Relaxed structures from a DFT study of these cases:
- an O vacancy with added 2 H near the interface of amorphous Al2O3 on amorphous InGaZnO4
- an O vacancy near the interface of amorphous Al2O3 on amorphous InGaZnO4

They can include metastable forms and reference structures, such as a clean host or a free molecule. Learned potentials proposed many of the starting structures, and made any amorphous part.

A periodic cell (Al52Ga20H2In20O157Zn20, charge +2), relaxed in r2SCAN:
271
Lattice="11 0 0 0 11 0 0 0 25.6374" pbc="T T T"
O 0.246 9.882 0.238
Ga 8.254 3.708 0.343
O 7.54 9.456 0.297
O 5.522 7.094 0.369
In 2.509 3.915 0.533
Zn 6.927 0.247 0.727
Zn 3.542 0.52 0.693
Ga 5.632 5.27 1.067
O 8.875 5.316 1.06
In 3.494 7.473 1.121
O 1.34 7.69 1.131
In 9.399 9.071 1.094
O 5.891 3.238 1.19
In 10.887 6.105 1.168
O 3.785 5.345 1.351
O 9.078 2.639 1.622
O 3.318 9.779 1.586
O 0.393 0.93 1.745
O 3.086 2.184 1.653
Zn 10.977 2.851 1.676
Zn 1.442 9.646 1.847
O 0.891 4.463 2.175
O 5.778 0.29 2.355
O 9.631 7.5 2.538
O 8.763 10.598 2.465
Ga 5.77 2.118 2.59
O 6.353 5.612 2.816
Zn 8.397 5.801 2.945
Ga 10.342 0.282 3.102
O 4.302 7.689 3.075
Ga 2.829 2.022 3.455
Zn 8.844 2.87 3.529
O 0.373 9.706 3.494
In 4.245 9.876 3.489
O 1.068 6.713 3.705
O 7.144 2.087 3.821
O 4.576 2.696 3.899
Zn 4.973 4.713 3.96
Ga 1.327 4.872 3.977
Ga 10.729 7.95 3.977
O 2.877 0.353 4.155
O 9.333 4.568 4.231
In 7.353 10.928 4.153
O 1.587 3.006 4.329
Zn 2.888 7.111 4.309
In 6.021 7.341 4.318
O 10.088 1.465 4.481
O 5.997 9.402 4.471
O 3.193 5.179 4.577
O 7.913 6.908 5.005
Zn 1.577 10.177 5.043
O 2.956 8.839 5.126
Ga 5.712 2.451 5.509
O 6.17 4.262 5.498
O 8.757 10.062 5.469
Zn 0.137 2.945 5.668
O 10.644 8.124 5.772
O 0.844 4.915 5.91
O 6.578 0.919 5.955
In 8.287 5.004 5.954
O 5.018 6.842 6.122
In 2.789 4.091 6.425
In 9.757 0.548 6.473
O 4.144 2.373 6.603
In 8.656 8.25 6.597
Zn 0.281 6.546 6.748
O 0.808 10.759 6.73
O 9.731 2.63 7.02
In 3.871 8.329 6.95
Zn 2.739 0.955 7.107
O 1.502 2.531 7.167
Zn 5.655 5.412 7.342
O 4.122 10.432 7.325
O 9.391 6.315 7.387
O 1.738 7.707 7.609
In 6.332 10.851 7.686
O 7.418 4.427 7.766
O 7.025 8.843 7.801
Ga 0.804 9.314 7.901
O 8.426 0.423 8.13
O 4.013 4.549 8.066
In 8.081 2.556 8.488
Ga 4.413 2.73 8.557
O 10.103 9.059 8.622
O 6.075 1.892 8.653
In 0.244 3.048 8.788
Zn 8.503 5.525 9.007
O 3.306 1.204 9.147
O 4.189 8.36 9.062
O 5.952 6.14 9.225
Ga 3.859 10.259 9.239
O 1.938 9.786 9.359
O 10.913 1.152 9.61
O 9.422 3.815 9.614
Zn 2.254 7.634 9.571
In 6.308 8.17 9.655
O 5.671 10.436 9.844
O 1.731 3.891 9.953
In 9.338 10.899 9.96
Ga 9.989 7.897 10.126
Zn 1.61 0.522 10.152
Ga 4.688 5.296 10.248
O 8.324 7.067 10.219
O 4.566 3.426 10.377
O 0.501 6.936 10.361
Zn 6.101 1.321 10.578
O 8.064 1.484 10.594
O 3.212 6.422 10.737
Ga 2.896 2.974 11.144
O 9.776 9.366 11.3
In 1.27 5.347 11.535
In 9.234 2.836 11.636
O 2.194 1.387 11.731
O 3.423 9.385 11.848
O 5.458 5.931 11.947
Zn 7.534 6.242 11.919
Ga 4.252 7.542 11.925
O 5.93 8.494 11.911
O 10.996 3.696 12.128
O 5.249 1.309 12.289
O 8.19 4.52 12.393
Zn 5.048 10.383 12.373
O 2.831 4.201 12.489
O 10.168 1.161 12.843
Ga 1.007 1.278 13.118
Ga 9.828 8.884 13.082
O 8.335 7.692 13.202
Zn 4.281 5.003 13.322
Ga 2.323 9.123 13.329
O 0.597 8.252 13.406
O 3.325 7.307 13.479
Ga 5.926 2.158 13.736
O 0.692 5.57 13.65
Ga 6.722 8.417 13.704
O 7.777 2.242 13.857
Al 0.092 3.966 13.863
O 6.302 10.175 14.009
O 1.555 10.744 13.962
O 5.891 4.016 14.086
Al 7.917 4.056 14.057
O 1.08 2.613 14.367
Al 0.73 6.957 14.637
O 9.51 9.899 14.566
In 9.33 1.042 14.793
O 9.595 3.849 14.84
O 7.592 5.478 15.13
O 5.803 7.507 15.141
O 3.152 9.19 15.096
O 4.129 5.657 15.33
Al 3.715 7.469 15.299
O 5.332 1.449 15.371
Al 5.837 5.334 15.523
O 10.267 7.208 15.577
Al 6.228 10.919 15.608
Al 2.003 10.405 15.696
O 2.034 6.768 15.766
O 3.105 3.395 15.921
Al 9.865 8.935 16.007
Al 1.457 2.514 16.132
Al 8.736 6.465 16.068
O 7.855 0.31 16.194
Al 2.533 5.063 16.168
O 2.288 0.984 16.331
O 8.228 8.179 16.396
O 0.492 9.614 16.406
O 10.597 1.854 16.459
Al 4.589 2.674 16.482
O 0.767 4.259 16.47
Al 9.917 3.556 16.67
O 5.58 9.716 16.695
O 5.771 3.999 16.775
Al 6.473 8.106 16.823
O 8.149 2.824 17.182
O 9.04 5.163 17.267
O 4.138 7.646 17.318
O 6.735 6.248 17.444
Al 7.337 4.366 17.521
O 2.766 10.117 17.648
Al 7.925 1.156 17.747
Al 4.281 9.338 17.824
O 4.298 1.857 17.99
O 2.665 5.238 17.955
O 1.58 2.506 18.146
Al 1.073 9.525 18.098
Al 2.649 0.999 18.202
O 10.338 3.437 18.534
Al 1.177 4.294 18.478
Al 3.011 6.864 18.459
O 6.516 0.542 18.633
O 1.595 7.906 18.628
O 6.693 8.492 18.628
O 10.291 8.947 18.642
O 9.351 0.724 18.706
Al 10.916 1.725 18.652
O 0.892 0.139 18.847
O 0.089 5.747 18.84
Al 7.016 6.857 19.101
H 7.661 4.449 19.176
Al 9.534 4.922 19.163
Al 10.995 7.415 19.277
Al 5.122 1.435 19.516
O 8.749 6.703 19.56
O 4.578 9.474 19.568
Al 9.493 10.22 19.634
Al 6.355 9.946 19.747
O 3.33 0.821 19.971
O 3.612 6.666 20.132
O 1.769 4.253 20.34
O 6.041 6.122 20.348
O 0.391 1.848 20.477
O 6.01 2.807 20.456
H 8.834 6.752 20.524
O 7.988 10.047 20.451
Al 0.938 0.146 20.738
O 1.971 9.671 20.817
O 5.669 0.338 20.909
O 9.687 4.695 20.93
Al 5.943 4.483 21.043
O 0.076 7.392 21.018
Al 3.694 10.292 20.958
Al 2.869 5.401 21.098
O 10.393 10.334 21.102
Al 4.98 7.41 21.245
O 6.268 8.632 21.442
Al 1.229 2.971 21.456
O 4.26 4.466 21.743
Al 6.622 1.617 21.828
Al 1.634 8.155 21.823
Al 0.046 5.72 21.86
O 3.601 8.41 22.027
Al 7.59 9.592 22.114
O 1.821 6.281 22.202
O 8.256 2.328 22.262
Al 8.838 4.166 22.424
O 7.133 4.798 22.367
O 2.576 2.407 22.534
O 0.973 0.373 22.551
O 0.378 3.973 22.632
O 3.864 10.937 22.753
Al 10.568 10.204 22.89
O 7.023 0.08 23.025
Al 4.041 3.227 22.986
O 5.1 6.655 23.037
O 9.033 9.042 22.999
O 5.564 2.329 23.122
O 9.706 5.938 23.055
Al 2.429 0.782 23.316
O 0.718 8.802 23.294
Al 6.514 5.804 23.705
Al 4.116 8.033 23.666
Al 5.351 10.9 23.737
Al 9.238 7.444 23.795
Al 8.686 1.694 23.885
O 9.976 0.508 24.2
O 9.291 3.526 24.216
O 7.528 7.173 24.207
Al 0.075 3.888 24.35
O 5.358 9.181 24.255
O 4.017 3.447 24.719
O 2.797 7.983 24.767
O 2.132 0.487 24.983
Al 5.7 2.663 25.042
O 6.548 4.61 25.036
Al 1.002 8.354 25.034
O 7.483 1.968 25.185
O 0.948 5.132 25.205
O 10.22 7.632 25.25
Al 6.534 8.259 25.213
O 5.194 0.828 25.253
O 0.582 2.544 25.355
Al 0.425 0.712 25.518

A periodic cell (Al52Ga20H2In20O157Zn20, charge +2), relaxed in r2SCAN:
271
Lattice="11 0 0 0 11 0 0 0 25.6374" pbc="T T T"
O 7.573 9.493 0.226
O 0.264 9.893 0.241
Ga 8.261 3.741 0.374
In 2.533 3.946 0.546
O 5.654 7.164 0.597
Zn 3.542 0.529 0.712
Zn 6.963 0.255 0.754
Ga 5.66 5.293 1.119
O 8.937 5.328 1.104
In 3.55 7.512 1.102
O 1.371 7.696 1.121
In 9.403 9.078 1.072
O 5.844 3.226 1.208
In 10.923 6.125 1.158
O 3.808 5.385 1.329
O 9.079 2.648 1.628
O 3.324 9.789 1.601
O 0.385 0.949 1.742
O 3.065 2.191 1.66
Zn 10.979 2.868 1.667
Zn 1.45 9.626 1.858
O 0.925 4.468 2.147
O 5.781 0.28 2.358
O 8.755 10.609 2.443
O 9.636 7.53 2.53
Ga 5.761 2.108 2.603
O 6.373 5.563 2.875
Zn 8.43 5.819 2.978
Ga 10.336 0.287 3.092
O 4.288 7.686 3.096
Ga 2.816 2.018 3.461
Zn 8.837 2.868 3.538
O 0.37 9.714 3.491
In 4.245 9.867 3.51
O 1.044 6.701 3.692
O 7.143 2.078 3.824
O 4.565 2.68 3.914
Zn 4.973 4.694 4.002
Ga 1.319 4.864 3.973
Ga 10.723 7.96 3.977
In 7.353 10.917 4.147
O 2.874 0.349 4.165
O 1.558 2.998 4.318
O 9.354 4.551 4.255
Zn 2.865 7.102 4.29
In 6.02 7.324 4.312
O 10.077 1.455 4.481
O 6.004 9.386 4.476
O 3.183 5.169 4.577
O 7.924 6.888 4.991
Zn 1.57 10.175 5.043
O 2.935 8.825 5.128
Ga 5.696 2.427 5.522
O 6.168 4.231 5.53
O 8.759 10.05 5.461
Zn 0.116 2.953 5.669
O 10.647 8.12 5.773
O 6.563 0.892 5.945
O 0.842 4.912 5.909
In 8.281 4.985 5.966
O 5.029 6.821 6.127
In 2.776 4.083 6.43
In 9.754 0.54 6.471
O 4.124 2.355 6.605
In 8.655 8.237 6.588
O 0.805 10.753 6.732
Zn 0.276 6.537 6.751
In 3.859 8.3 6.941
O 9.712 2.625 7.016
Zn 2.724 0.94 7.106
O 1.485 2.527 7.17
O 4.118 10.407 7.315
Zn 5.649 5.396 7.363
O 9.388 6.306 7.391
O 1.731 7.69 7.612
In 6.329 10.819 7.669
O 7.414 4.426 7.786
O 7.022 8.814 7.788
Ga 0.799 9.3 7.897
O 8.418 0.408 8.122
O 4.003 4.531 8.067
In 8.072 2.545 8.486
O 6.065 1.869 8.633
Ga 4.404 2.715 8.556
O 10.098 9.049 8.62
In 0.239 3.042 8.798
Zn 8.51 5.514 9.019
O 3.31 1.179 9.137
O 4.18 8.331 9.051
Ga 3.854 10.23 9.226
O 5.938 6.117 9.256
O 1.933 9.772 9.353
O 10.92 1.129 9.58
O 9.418 3.801 9.618
Zn 2.249 7.626 9.578
In 6.296 8.15 9.642
O 5.676 10.39 9.827
O 1.735 3.878 9.962
In 9.339 10.896 9.953
Zn 1.62 0.519 10.134
Ga 9.98 7.887 10.121
O 8.312 7.06 10.226
Ga 4.682 5.279 10.288
O 4.57 3.408 10.38
O 0.492 6.926 10.362
Zn 6.099 1.283 10.542
O 8.055 1.477 10.577
O 3.201 6.41 10.751
Ga 2.905 2.975 11.159
O 9.743 9.354 11.292
In 1.276 5.336 11.532
O 2.195 1.386 11.718
In 9.194 2.835 11.651
O 3.408 9.365 11.813
Zn 7.514 6.245 11.925
O 5.916 8.473 11.949
O 5.438 5.922 11.988
Ga 4.232 7.504 11.96
O 10.97 3.699 12.114
O 5.235 1.224 12.236
Zn 5.047 10.326 12.326
O 8.155 4.521 12.39
O 2.858 4.212 12.498
O 10.155 1.136 12.793
Ga 0.98 1.296 13.074
Ga 9.82 8.893 13.072
O 8.331 7.689 13.241
Ga 2.319 9.154 13.308
Zn 4.369 4.875 13.384
O 0.592 8.275 13.375
O 3.276 7.373 13.507
O 0.685 5.571 13.637
Ga 5.942 2.045 13.675
Ga 6.721 8.431 13.724
O 7.799 2.189 13.807
Al 0.036 3.982 13.847
O 1.534 10.767 13.937
O 5.89 3.852 14.004
Al 7.779 4.041 14.038
O 6.286 10.178 14.044
O 1.024 2.616 14.339
Al 0.737 6.976 14.591
O 9.514 9.911 14.556
In 9.323 1.034 14.761
O 9.525 3.876 14.805
O 7.493 5.524 15.081
O 3.132 9.243 15.118
O 5.796 7.59 15.225
O 4.143 5.711 15.326
Al 3.661 7.52 15.314
O 5.336 1.45 15.366
O 10.277 7.24 15.53
Al 6.211 10.934 15.634
Al 1.962 10.445 15.665
O 3.094 3.414 15.843
Al 5.832 5.691 15.798
O 2.004 6.782 15.765
Al 8.737 6.484 15.931
Al 9.878 8.96 16.004
Al 1.441 2.534 16.089
Al 2.518 5.071 16.112
O 7.854 0.292 16.207
O 2.275 1.007 16.319
O 10.576 1.862 16.434
Al 4.616 2.755 16.399
O 0.739 4.265 16.41
O 8.252 8.197 16.365
O 0.482 9.665 16.408
Al 9.902 3.559 16.605
O 5.755 4.103 16.753
O 5.566 9.763 16.774
Al 6.549 8.226 16.873
O 8.124 2.83 17.144
O 9.012 5.173 17.144
O 4.023 7.681 17.306
O 6.678 6.352 17.413
Al 7.333 4.363 17.472
Al 7.931 1.177 17.732
O 2.755 10.175 17.727
Al 4.231 9.337 17.84
O 4.317 1.954 17.93
O 2.643 5.232 17.895
O 1.566 2.543 18.124
Al 1.016 9.575 18.116
Al 2.668 1.06 18.16
Al 2.821 6.894 18.362
O 10.307 3.484 18.505
Al 1.175 4.32 18.463
O 6.514 0.593 18.637
O 1.444 7.946 18.615
O 10.217 9.047 18.632
O 9.337 0.806 18.732
Al 10.909 1.775 18.654
O 6.772 8.56 18.67
O 0.134 5.767 18.823
O 0.866 0.188 18.871
Al 9.529 5.041 18.968
H 7.63 4.554 19.098
Al 7.19 6.908 19.102
Al 10.764 7.433 19.295
O 8.901 6.738 19.381
Al 5.144 1.562 19.466
O 4.592 9.366 19.641
Al 9.491 10.305 19.66
Al 6.399 10.033 19.758
O 3.371 0.92 19.905
O 3.529 6.734 19.998
O 1.781 4.318 20.347
O 6.04 6.258 20.292
O 0.4 1.914 20.476
O 6.033 2.892 20.457
O 7.994 10.194 20.51
Al 0.949 0.201 20.748
Al 4.885 7.753 20.781
O 5.604 0.399 20.874
O 9.441 4.799 20.864
H 8.977 5.665 20.9
O 2.071 9.783 20.86
Al 5.953 4.614 21.038
O 0.167 7.419 21.023
Al 3.763 10.492 20.953
Al 2.905 5.487 21.066
O 10.432 10.351 21.108
O 6.259 8.714 21.44
Al 1.25 3.033 21.452
O 4.274 4.542 21.7
Al 6.59 1.674 21.846
Al 1.708 8.228 21.809
Al 0.167 5.852 21.973
O 3.639 8.308 22.013
Al 7.587 9.629 22.138
O 8.259 2.341 22.29
O 1.895 6.303 22.263
O 7.157 4.846 22.38
Al 8.835 4.135 22.505
O 0.978 0.459 22.557
O 2.578 2.509 22.564
O 0.237 4.011 22.555
O 3.872 10.993 22.756
Al 10.591 10.238 22.898
O 6.975 0.117 23.019
Al 4.061 3.349 23.002
O 9.718 5.98 23.014
O 9.043 9.079 22.998
O 5.576 2.434 23.127
Al 2.439 0.855 23.335
O 0.759 8.851 23.279
O 5.028 6.445 23.47
Al 4.146 7.91 23.645
Al 6.557 5.776 23.791
Al 9.242 7.48 23.788
Al 5.334 10.845 23.776
Al 8.665 1.675 23.915
O 9.975 0.511 24.205
O 9.287 3.541 24.244
O 7.562 7.172 24.236
O 5.359 9.13 24.242
Al 0.078 3.881 24.335
O 4.027 3.463 24.744
O 2.824 8.035 24.762
O 2.142 0.502 24.988
Al 1.04 8.384 25.025
Al 5.692 2.648 25.067
O 6.657 4.598 25.128
O 5.18 0.824 25.249
O 7.478 1.951 25.211
O 0.959 5.131 25.159
O 10.259 7.646 25.221
Al 6.546 8.249 25.231
O 0.578 2.542 25.329
Al 0.436 0.718 25.528

A periodic cell (Al52Ga20H2In20O157Zn20), relaxed in r2SCAN:
271
Lattice="11 0 0 0 11 0 0 0 25.6374" pbc="T T T"
O 7.579 9.489 0.2
O 0.281 9.905 0.212
Ga 8.289 3.775 0.355
In 2.539 3.938 0.545
O 5.65 7.128 0.562
Zn 3.578 0.534 0.725
Zn 7.122 0.286 0.832
Ga 5.657 5.266 1.127
O 8.947 5.358 1.083
In 3.545 7.505 1.107
O 1.374 7.72 1.124
In 9.417 9.08 1.056
O 5.829 3.216 1.185
In 10.94 6.14 1.195
O 3.808 5.378 1.328
O 9.079 2.665 1.599
O 3.327 9.786 1.58
O 0.379 0.957 1.726
O 3.072 2.193 1.658
Zn 10.984 2.88 1.676
Zn 1.448 9.646 1.858
O 0.933 4.474 2.153
O 5.781 0.294 2.325
O 8.72 10.669 2.359
O 9.63 7.553 2.527
Ga 5.738 2.117 2.596
O 6.375 5.554 2.861
Zn 8.424 5.848 2.973
Ga 10.309 0.304 3.07
O 4.274 7.686 3.093
Ga 2.803 2.036 3.463
Zn 8.826 2.894 3.522
O 0.343 9.736 3.476
In 4.229 9.872 3.505
O 1.029 6.722 3.68
O 7.132 2.104 3.803
O 4.55 2.702 3.909
Zn 4.954 4.721 4.002
Ga 1.299 4.881 3.982
Ga 10.707 7.981 3.99
O 2.859 0.359 4.145
In 7.328 10.945 4.144
O 9.377 4.574 4.22
O 1.532 3.009 4.3
Zn 2.851 7.122 4.312
In 6.017 7.335 4.314
O 10.051 1.479 4.448
O 5.993 9.398 4.457
O 3.165 5.189 4.586
O 7.932 6.899 4.971
Zn 1.551 10.197 5.042
O 2.928 8.852 5.135
O 8.757 10.063 5.409
Ga 5.677 2.463 5.521
O 6.158 4.262 5.521
Zn 0.106 2.969 5.654
O 10.655 8.159 5.789
O 6.511 0.907 5.925
O 0.824 4.94 5.91
In 8.309 4.992 5.952
O 5.008 6.848 6.122
In 9.738 0.559 6.443
In 2.762 4.152 6.47
O 4.103 2.417 6.612
In 8.631 8.264 6.575
O 0.801 10.789 6.74
Zn 0.263 6.562 6.772
O 9.696 2.662 6.995
In 3.858 8.337 6.962
Zn 2.697 0.968 7.099
O 1.476 2.564 7.159
Zn 5.669 5.428 7.327
O 9.375 6.338 7.386
O 4.1 10.451 7.355
O 1.73 7.704 7.628
In 6.293 10.87 7.683
O 7.405 4.445 7.77
O 6.995 8.873 7.789
Ga 0.778 9.311 7.881
O 8.394 0.446 8.099
O 4.018 4.581 8.126
In 8.059 2.572 8.473
O 6.042 1.891 8.627
Ga 4.383 2.728 8.55
O 10.085 9.073 8.64
In 0.211 3.084 8.759
Zn 8.48 5.556 8.999
O 3.248 1.242 9.148
O 4.175 8.372 9.087
O 5.961 6.159 9.223
Ga 3.815 10.273 9.266
O 1.902 9.805 9.357
O 9.404 3.854 9.605
Zn 2.234 7.659 9.589
In 6.313 8.19 9.648
O 10.816 1.243 9.712
O 1.715 3.894 9.947
In 9.273 10.891 9.943
O 5.589 10.477 9.951
Zn 1.526 0.545 10.101
Ga 9.982 7.912 10.143
Ga 4.649 5.289 10.156
O 8.318 7.074 10.247
O 4.568 3.409 10.39
O 0.502 6.959 10.41
Zn 6.059 1.405 10.574
O 8.017 1.518 10.586
O 3.194 6.401 10.732
Ga 2.875 2.946 11.106
O 9.779 9.375 11.33
In 1.274 5.345 11.532
In 9.258 2.849 11.568
O 2.17 1.362 11.703
O 3.407 9.36 11.818
O 5.437 5.918 11.926
Zn 7.513 6.217 11.894
Ga 4.241 7.52 11.909
O 5.918 8.477 11.948
O 10.982 3.734 12.142
Zn 5.088 10.365 12.222
O 5.222 1.3 12.306
O 8.172 4.497 12.395
O 2.795 4.143 12.489
O 10.14 1.179 12.835
Ga 0.979 1.27 13.07
Ga 9.816 8.867 13.093
Zn 4.297 4.923 13.218
O 8.33 7.664 13.253
Ga 2.32 9.112 13.298
O 0.59 8.243 13.437
O 3.293 7.337 13.472
Ga 5.925 2.116 13.738
O 0.76 5.548 13.719
Ga 6.714 8.417 13.706
O 7.76 2.227 13.921
Al 0.103 3.96 13.872
O 1.526 10.732 13.922
O 6.315 10.17 14.035
O 5.868 3.986 14.07
Al 7.926 4.032 14.053
O 1.052 2.57 14.361
O 9.516 9.898 14.58
Al 0.734 6.962 14.666
In 9.331 1.034 14.779
O 9.597 3.853 14.831
O 7.565 5.456 15.136
O 3.127 9.195 15.121
O 5.771 7.49 15.151
O 4.088 5.64 15.258
Al 3.702 7.465 15.269
O 5.349 1.44 15.399
Al 5.795 5.307 15.431
O 10.269 7.226 15.605
Al 1.945 10.402 15.636
Al 6.242 10.908 15.623
O 2.032 6.782 15.82
O 3.098 3.358 15.874
Al 8.729 6.47 16.036
Al 9.848 8.95 16.033
Al 1.443 2.488 16.114
Al 2.515 5.029 16.097
O 7.872 0.294 16.22
O 2.267 0.946 16.33
Al 4.603 2.701 16.449
O 0.767 4.24 16.428
O 8.199 8.181 16.379
O 0.486 9.632 16.416
O 10.574 1.848 16.467
Al 9.92 3.569 16.657
O 5.576 9.718 16.738
O 5.755 4.049 16.757
Al 6.446 8.076 16.818
O 8.126 2.859 17.166
O 9.066 5.161 17.213
O 4.104 7.649 17.295
Al 7.34 4.427 17.483
O 6.761 6.289 17.481
Al 7.952 1.204 17.725
Al 4.247 9.315 17.807
O 2.77 10.14 17.767
O 2.682 5.195 17.883
O 4.302 1.895 17.957
O 1.578 2.501 18.118
Al 1.03 9.547 18.122
Al 2.648 1.011 18.177
Al 2.857 6.863 18.309
O 10.342 3.463 18.519
Al 1.21 4.284 18.474
O 6.52 0.59 18.6
O 1.486 7.918 18.628
O 6.717 8.53 18.647
O 10.236 9.038 18.619
Al 10.913 1.759 18.674
O 9.325 0.79 18.762
O 0.867 0.164 18.875
O 0.201 5.733 18.89
Al 7.325 6.944 19.035
H 7.647 4.509 19.154
Al 9.582 4.997 19.153
Al 10.772 7.408 19.288
O 8.983 6.752 19.363
Al 5.132 1.521 19.478
O 4.596 9.366 19.646
Al 6.413 10.062 19.641
Al 9.487 10.273 19.665
O 3.36 0.908 19.928
O 3.674 6.676 19.934
O 1.892 4.223 20.29
O 6.056 2.801 20.447
O 6.249 6.223 20.391
O 0.424 1.894 20.486
O 7.964 10.063 20.476
Al 0.936 0.186 20.764
O 5.615 0.328 20.839
Al 4.78 7.86 20.761
O 2.053 9.759 20.85
O 9.716 4.685 20.913
Al 2.934 5.455 21.005
O 0.079 7.481 21.02
Al 3.735 10.495 20.966
Al 5.999 4.449 21.087
O 10.398 10.376 21.123
H 6.683 6.657 21.165
Al 1.289 3.02 21.449
O 6.282 8.481 21.512
O 4.31 4.511 21.666
Al 0.039 5.781 21.801
Al 1.628 8.195 21.799
Al 6.618 1.583 21.876
O 3.595 8.295 22.017
O 1.84 6.298 22.082
Al 7.56 9.541 22.129
O 8.258 2.313 22.283
Al 8.891 4.199 22.419
O 7.177 4.841 22.376
O 2.639 2.445 22.52
O 0.995 0.423 22.567
O 0.429 4.019 22.611
O 3.882 10.956 22.754
Al 10.576 10.233 22.916
O 6.914 0.024 22.968
Al 4.074 3.326 22.993
O 9.738 5.944 23.045
O 9.036 9.056 22.994
O 5.602 2.437 23.093
Al 2.456 0.835 23.337
O 0.745 8.841 23.281
O 5.032 6.397 23.428
Al 4.141 7.858 23.639
Al 6.564 5.756 23.812
Al 9.264 7.451 23.784
Al 5.326 10.793 23.807
Al 8.752 1.768 23.921
O 9.991 0.528 24.199
O 9.332 3.558 24.195
O 7.565 7.161 24.219
O 5.34 9.08 24.247
Al 0.125 3.936 24.333
O 4.046 3.464 24.725
O 2.813 7.977 24.741
O 2.166 0.524 24.993
Al 1.039 8.372 25.025
Al 5.713 2.623 25.056
O 6.679 4.574 25.119
O 5.18 0.827 25.22
O 7.507 1.944 25.181
O 0.992 5.167 25.196
O 10.267 7.646 25.219
Al 6.556 8.236 25.236
O 0.59 2.569 25.327
Al 0.458 0.737 25.525
